Relaxed surfaces of AlCsO2 (Fd-3m)

Miller indices refer to the conventional cell with roughly a = 8.2 Å. A slab's termination, or an adsorbate's site, needn't be the most stable one. Unless it was free, the lattice is the bulk crystal's, which may come from another functional.

A (111) slab (12 Al, 12 Cs and 24 O atoms), relaxed in r2SCAN with the first 18 atoms held:
48
Lattice="5.7462 0 0 0 9.9527 0 0 0 30.4553" pbc="T T F"
O 1.437 0.829 12.882
O 4.31 5.806 12.882
Cs 4.31 2.488 13.468
Cs 1.437 7.465 13.468
Al 1.437 0.829 14.641
Al 4.31 5.806 14.641
O 0 0 15.228
O 2.873 0 15.228
O 1.437 2.488 15.228
O 0 4.976 15.228
O 2.873 4.976 15.228
O 4.31 7.465 15.228
Al 1.437 4.147 15.814
Al 4.31 9.123 15.814
Cs 4.31 2.488 16.987
Cs 1.437 7.465 16.987
O 1.437 4.147 17.573
O 4.31 9.123 17.573
O 4.31 2.354 8.216
Cs 1.437 3.29 8.151
Cs 4.31 9.629 8.434
Al 4.31 2.52 9.937
Al 1.437 7.492 10.357
O 1.437 9.176 10.43
O 2.893 6.682 10.544
O 5.727 6.682 10.544
O 2.894 1.676 10.611
O 5.725 1.676 10.611
O 4.31 4.141 10.61
Al 1.437 0.884 11.119
Al 4.31 5.782 11.121
Cs 1.437 4.095 12.064
Cs 4.31 9.205 12.193
Cs 4.31 5.724 18.262
Cs 1.437 0.882 18.391
Al 1.437 4.092 19.336
Al 4.31 9.147 19.334
O 4.31 0.836 19.845
O 2.894 3.301 19.844
O 5.725 3.301 19.844
O 2.893 8.247 19.911
O 5.727 8.247 19.911
O 1.437 5.753 20.025
Al 1.437 7.437 20.099
Al 4.31 2.457 20.519
Cs 4.31 5.3 22.021
O 4.31 2.623 22.239
Cs 1.437 1.687 22.304

A (111) slab (6 Al, 6 Cs and 12 O atoms), relaxed in r2SCAN with the first 8 atoms held:
24
Lattice="5.7462 0 0 -2.8731 4.9764 0 0 0 29.2823" pbc="T T F"
Al -1.437 4.147 12.882
O 1.437 0.829 13.468
O 0 3.318 13.468
O 2.873 3.318 13.468
Al 1.437 2.488 14.055
Cs 4.31 0.829 15.228
O 1.437 2.488 15.814
Cs -1.437 4.147 16.401
Al 4.31 0.829 8.575
O 0 0 8.815
O 2.873 0 8.815
O -1.437 2.488 8.815
Al -1.437 4.147 9.358
Cs 1.437 2.488 10.184
O -1.437 4.147 11.114
Cs 4.31 0.829 11.829
Al 1.437 2.488 17.578
O 0.002 1.66 18.178
O 2.871 1.66 18.178
O 1.437 4.145 18.178
Al 4.31 0.829 18.828
Cs -1.437 4.147 19.818
O 4.31 0.829 20.572
Cs 1.437 2.488 21.061

A (110) slab (8 Al, 8 Cs and 16 O atoms), relaxed in r2SCAN with the first 14 atoms held:
32
Lattice="5.7462 0 0 0 8.1263 0 0 0 27.8724" pbc="T T F"
Cs 4.31 1.016 12.5
Al 1.437 3.047 12.5
O 0 4.063 12.5
O 2.873 4.063 12.5
Al 4.31 5.079 12.5
Cs 1.437 7.111 12.5
O 1.437 2.032 13.936
O 4.31 6.095 13.936
O 0 0 15.373
O 2.873 0 15.373
Al 1.437 1.016 15.373
Cs 4.31 3.047 15.373
Cs 1.437 5.079 15.373
Al 4.31 7.111 15.373
Cs 1.437 6.244 7.489
O 4.31 5.894 8.277
O 2.895 0.016 9.542
O 5.724 0.016 9.542
Cs 4.31 3.425 9.567
Al 4.31 7.02 9.576
Al 1.437 0.737 9.954
O 1.437 2.027 11.041
O 4.31 6.235 11.164
O 1.437 2.172 16.709
O 4.31 6.091 16.831
Al 4.31 4.801 17.918
Al 1.437 2.957 18.296
O 0.022 4.08 18.33
O 2.851 4.08 18.33
Cs 1.437 7.489 18.306
O 1.437 1.831 19.595
Cs 4.31 2.181 20.384

A (331) slab (24 Al, 24 Cs and 48 O atoms), relaxed in r2SCAN with the first 34 atoms held:
96
Lattice="11.4924 0 0 2.8731 12.5235 0 0 0 27.5659" pbc="T T F"
O 1.437 2.307 11.919
O 7.183 2.307 11.919
Cs 7.183 7.58 12.152
Cs 12.929 7.58 12.152
Al 4.31 5.603 12.618
Al 10.056 5.603 12.618
O 2.873 4.614 12.851
O 5.746 4.614 12.851
O 8.619 4.614 12.851
O 11.492 4.614 12.851
O 7.183 10.876 12.851
O 12.929 10.876 12.851
Al 1.437 3.625 13.084
Al 7.183 3.625 13.084
Cs 4.31 1.648 13.55
Cs 10.056 1.648 13.55
O 4.31 6.921 13.783
O 10.056 6.921 13.783
Cs 4.31 12.194 14.016
Cs 10.056 12.194 14.016
Al 7.183 10.217 14.482
Al 12.929 10.217 14.482
O 1.437 2.966 14.715
O 7.183 2.966 14.715
O 2.873 9.228 14.715
O 5.746 9.228 14.715
O 8.619 9.228 14.715
O 11.492 9.228 14.715
Al 4.31 8.239 14.948
Al 10.056 8.239 14.948
Cs 1.437 6.262 15.414
Cs 7.183 6.262 15.414
O 7.183 11.535 15.647
O 12.929 11.535 15.647
Cs 4.219 11.453 8.329
Cs 10.155 11.507 8.299
Cs 4.294 2.219 8.505
O 4.295 5.209 8.623
O 8.597 7.905 8.969
O 11.468 7.968 8.983
O 1.427 1.598 9.104
O 7.183 1.586 9.11
O 2.89 7.851 9.079
O 5.683 7.866 9.054
Al 7.106 8.705 9.218
Al 12.98 8.722 9.232
Al 4.297 6.752 9.367
Al 10.043 7.288 9.58
Cs 10.056 2.391 9.707
Cs 1.728 4.548 9.711
Cs 6.867 4.548 9.709
O 7.209 10.191 10.009
O 12.913 10.228 9.996
Al 1.467 1.016 10.741
Al 7.15 1.011 10.751
O 10.061 6.326 10.951
O 5.707 12.439 10.99
O 8.67 12.42 11.016
O 2.896 12.495 10.998
O 11.461 12.478 11.011
O 4.312 6.528 11.122
Al 7.177 11.556 11.218
Al 12.935 11.572 11.23
Cs 4.313 9.601 11.631
Cs 10.047 9.772 11.741
Cs 4.319 4.07 15.825
Cs 10.052 4.24 15.935
Al 1.43 2.27 16.336
Al 7.188 2.286 16.348
O 10.053 7.314 16.444
O 5.696 1.421 16.549
O 11.47 1.347 16.568
O 2.904 1.364 16.555
O 8.659 1.403 16.576
O 4.305 7.516 16.615
Al 4.343 0.307 16.815
Al 10.025 0.303 16.825
O 1.453 3.613 17.57
O 7.157 3.65 17.556
Cs 7.498 9.293 17.857
Cs 12.638 9.293 17.854
Cs 4.309 11.45 17.859
Al 4.323 6.554 17.985
Al 10.068 7.09 18.199
Al 1.386 5.119 18.334
Al 7.259 5.137 18.348
O 8.682 5.975 18.512
O 11.476 5.991 18.487
O 12.938 12.244 18.462
O 7.183 12.256 18.455
O 2.898 5.873 18.583
O 5.769 5.936 18.597
O 10.071 8.633 18.943
Cs 10.071 11.622 19.061
Cs 10.147 2.389 19.237
Cs 4.21 2.335 19.267

A (100) slab (6 Al, 6 Cs and 12 O atoms), relaxed in r2SCAN:
24
Lattice="5.7462 0 0 0 5.7462 0 0 0 28.5695" pbc="T T F"
Cs 1.206 0 8.501
O 0.319 2.873 8.541
Al 4.704 2.873 9.501
O 4.1 1.448 10.231
O 4.1 4.298 10.231
Al 4.226 0 11.243
Cs 1.61 2.873 11.248
O 5.729 0 12.159
O 2.886 0 12.372
Al 1.371 0 13.26
Cs 4.373 2.873 13.314
O 1.29 1.437 14.285
O 1.29 4.31 14.285
Cs 4.373 0 15.256
Al 1.371 2.873 15.309
O 2.886 2.873 16.198
O 5.729 2.873 16.411
Cs 1.61 0 17.322
Al 4.226 2.873 17.326
O 4.1 1.425 18.339
O 4.1 4.321 18.339
Al 4.704 0 19.069
O 0.319 0 20.029
Cs 1.206 2.873 20.069
